Relaxed structures: P42/mnm MgF2(110) on P213 FeSi(100)

2 cells of MgF2(110) on 2 of FeSi(100), with [001] along [011]; the film is strained by +2.8% and −4.1% in the plane and −0.5% along its normal. The learned potential PET-MAD placed the film on the substrate, for up to three pairs of terminations. DFT then relaxed up to 6 Å on each side of the interface, with the rest of the substrate held and the rest of the film rigid, and the same atoms of each slab alone.

The interface (48 F, 44 Fe, 24 Mg and 44 Si atoms), relaxed in r2SCAN+rVV10:
160
Lattice="4.3987 4.3987 0 -4.3987 4.3987 0 0 0 57.6" pbc="T T F"
Si -0.514 1.784 7.161
Fe 1.69 2.608 7.195
Si -0.514 6.183 7.161
Fe 1.69 7.007 7.195
Si -2.601 4.802 7.827
Si 1.798 4.802 7.827
Fe -0.46 3.939 8.038
Fe 3.939 3.939 8.038
Fe 0.48 1.694 9.268
Si -1.795 2.604 9.305
Si 2.604 2.604 9.305
Fe 0.48 6.093 9.268
Si 0.401 3.992 10.131
Si 0.401 8.391 10.131
Fe -1.707 4.891 10.223
Fe 2.691 4.891 10.223
Fe 1.706 2.692 11.422
Fe 1.706 7.09 11.422
Si -0.408 1.797 11.519
Si -0.408 6.195 11.519
Si -2.601 4.8 12.315
Si 1.798 4.8 12.315
Fe -0.497 3.902 12.41
Fe 3.902 3.902 12.41
Fe 0.497 1.703 13.616
Fe 0.497 6.101 13.616
Si -1.798 2.601 13.711
Si 2.601 2.601 13.711
Si -3.997 3.997 14.514
Si 0.401 3.997 14.514
Fe -1.703 4.895 14.609
Fe 2.696 4.895 14.609
Fe -2.696 2.696 15.815
Fe 1.703 2.696 15.815
Si -0.401 1.798 15.911
Si -0.401 6.197 15.911
Si -2.601 4.8 16.713
Si 1.798 4.8 16.713
Fe -0.497 3.902 16.809
Fe 3.902 3.902 16.809
Fe 0.497 1.703 18.015
Fe 0.497 6.101 18.015
Si -1.798 2.601 18.11
Si 2.601 2.601 18.11
Si -3.997 3.997 18.913
Si 0.401 3.997 18.913
Fe -1.703 4.895 19.008
Fe 2.696 4.895 19.008
Fe -2.696 2.696 20.214
Fe 1.703 2.696 20.214
Si -0.401 1.798 20.309
Si -0.401 6.197 20.309
Si -2.601 4.8 21.112
Si 1.798 4.8 21.112
Fe -0.497 3.902 21.207
Fe 3.902 3.902 21.207
Fe 0.497 1.703 22.413
Fe 0.497 6.101 22.413
Si -1.798 2.601 22.509
Si 2.601 2.601 22.509
Si -3.997 3.997 23.311
Si 0.401 3.997 23.311
Fe -1.703 4.895 23.407
Fe 2.696 4.895 23.407
Fe -2.696 2.696 24.613
Fe 1.703 2.696 24.613
Si -0.401 1.798 24.708
Si -0.401 6.197 24.708
Si -2.616 4.797 25.508
Si 1.801 4.804 25.516
Fe -0.498 3.902 25.587
Fe -0.494 8.3 25.6
Fe 0.496 1.699 26.803
Fe 0.498 6.105 26.805
Si -1.788 2.61 26.917
Si 2.603 2.619 26.914
Si 0.436 3.985 27.676
Fe -1.718 4.904 27.734
Si 0.409 8.383 27.733
Fe 2.7 4.9 27.789
Fe 1.701 2.632 29.008
Fe -2.66 2.667 29.006
Si -0.406 6.152 29.156
Si -0.396 1.71 29.27
Fe -0.484 3.918 29.745
Fe 3.903 3.913 29.937
Si -2.65 4.808 29.888
Si 1.677 4.794 29.881
F -0.321 7.584 31.842
F -2.553 5.318 31.859
F -2.215 2.811 32.938
F -0.023 5.013 32.942
Mg 1.948 5.245 32.978
Mg -1.356 6.382 33.007
F -0.507 1.13 33.119
Mg -0.272 3.067 33.081
F 1.667 3.3 33.108
Mg -3.568 4.159 33.09
F -2.416 5.232 34.339
F -0.242 7.418 34.34
F -0.307 3.095 35.025
F 1.9 5.285 34.985
F -0.035 0.624 36.262
Mg -1.382 1.958 36.288
F 2.162 2.824 36.275
F -2.717 3.301 36.315
Mg 0.826 4.168 36.288
Mg -2.466 5.259 36.297
F -0.512 5.503 36.33
Mg -0.275 7.457 36.298
F -0.27 3.053 37.569
F 1.93 5.252 37.569
F -2.469 5.254 38.26
F -0.27 7.453 38.26
F -0.508 1.097 39.53
F -2.231 2.812 39.527
Mg -0.27 3.054 39.528
F 1.692 3.296 39.53
Mg -3.569 4.154 39.528
F -0.032 5.012 39.527
Mg 1.93 5.254 39.528
Mg -1.37 6.353 39.528
F -2.469 5.252 40.796
F -0.27 7.451 40.796
F -0.27 3.054 41.487
F 1.93 5.254 41.487
F -0.032 0.613 42.754
Mg -1.37 1.954 42.755
F 2.168 2.812 42.754
F -2.707 3.296 42.757
Mg 0.83 4.154 42.755
Mg -2.469 5.254 42.755
F -0.508 5.495 42.757
Mg -0.269 7.453 42.755
F -0.27 3.053 44.023
F 1.93 5.252 44.023
F -2.469 5.254 44.714
F -0.27 7.453 44.714
Mg -3.569 4.154 45.944
Mg -1.37 6.353 45.944
F -0.505 1.091 45.993
F -2.233 2.817 45.999
Mg -0.268 3.053 46.038
F 1.694 3.29 45.993
F -0.033 5.016 45.999
Mg 1.931 5.252 46.038
F -2.474 5.257 47.232
F -0.275 7.456 47.232
F -0.263 3.048 48.006
F 1.936 5.247 48.006
Mg -2.469 5.252 49.13
Mg -0.269 7.451 49.13
F -2.737 3.321 49.336
F -0.538 5.52 49.336
F -0.001 0.584 49.368
Mg -1.37 1.953 49.425
F 2.198 2.784 49.368
Mg 0.83 4.152 49.425
F -0.282 3.064 50.55
F 1.917 5.263 50.55

The strained slab of P42/mnm MgF2(110) alone (48 F and 24 Mg atoms), relaxed in r2SCAN+rVV10:
72
Lattice="4.3987 4.3987 0 -4.3987 4.3987 0 0 0 32" pbc="T T F"
F -2.6 5.342 6.597
F -0.401 7.542 6.597
F -2.201 2.744 7.608
F -0.002 4.943 7.608
Mg -3.583 4.126 7.7
Mg -1.383 6.325 7.699
F -0.543 1.086 7.984
Mg -0.284 3.026 7.994
F 1.656 3.285 7.984
Mg 1.915 5.225 7.994
F -2.388 5.13 9.122
F -0.188 7.329 9.122
F -0.342 3.083 9.899
F 1.857 5.283 9.899
F -0.051 0.594 11.079
F 2.148 2.793 11.079
Mg -2.477 5.219 11.09
Mg -0.278 7.418 11.09
Mg -1.391 1.933 11.183
F -2.726 3.269 11.19
Mg 0.809 4.132 11.183
F -0.527 5.468 11.19
F -0.278 3.019 12.418
F 1.922 5.218 12.418
F -2.477 5.22 13.109
F -0.277 7.419 13.109
F -0.516 1.063 14.379
F -2.239 2.779 14.376
Mg -0.277 3.02 14.377
F 1.684 3.262 14.379
Mg -3.577 4.12 14.377
F -0.04 4.978 14.376
Mg 1.922 5.22 14.377
Mg -1.378 6.319 14.377
F -2.477 5.218 15.645
F -0.278 7.418 15.645
F -0.278 3.021 16.336
F 1.922 5.22 16.336
F -0.039 0.579 17.603
Mg -1.378 1.921 17.604
F 2.16 2.779 17.603
F -2.715 3.262 17.606
Mg 0.822 4.12 17.604
Mg -2.477 5.22 17.604
F -0.516 5.462 17.606
Mg -0.277 7.419 17.604
F -0.278 3.019 18.872
F 1.922 5.218 18.872
F -2.477 5.22 19.564
F -0.277 7.419 19.564
F -0.513 1.057 20.842
F -2.241 2.783 20.848
F 1.686 3.257 20.842
Mg -3.577 4.12 20.793
F -0.041 4.983 20.848
Mg -1.377 6.319 20.793
Mg -0.276 3.019 20.887
Mg 1.923 5.219 20.887
F -2.482 5.223 22.081
F -0.283 7.423 22.081
F -0.271 3.014 22.855
F 1.928 5.213 22.855
Mg -2.477 5.218 23.98
Mg -0.277 7.417 23.98
F -0.009 0.55 24.217
F 2.19 2.75 24.217
F -2.745 3.287 24.185
F -0.545 5.486 24.185
Mg -1.377 1.919 24.274
Mg 0.822 4.119 24.274
F -0.29 3.03 25.399
F 1.909 5.229 25.399
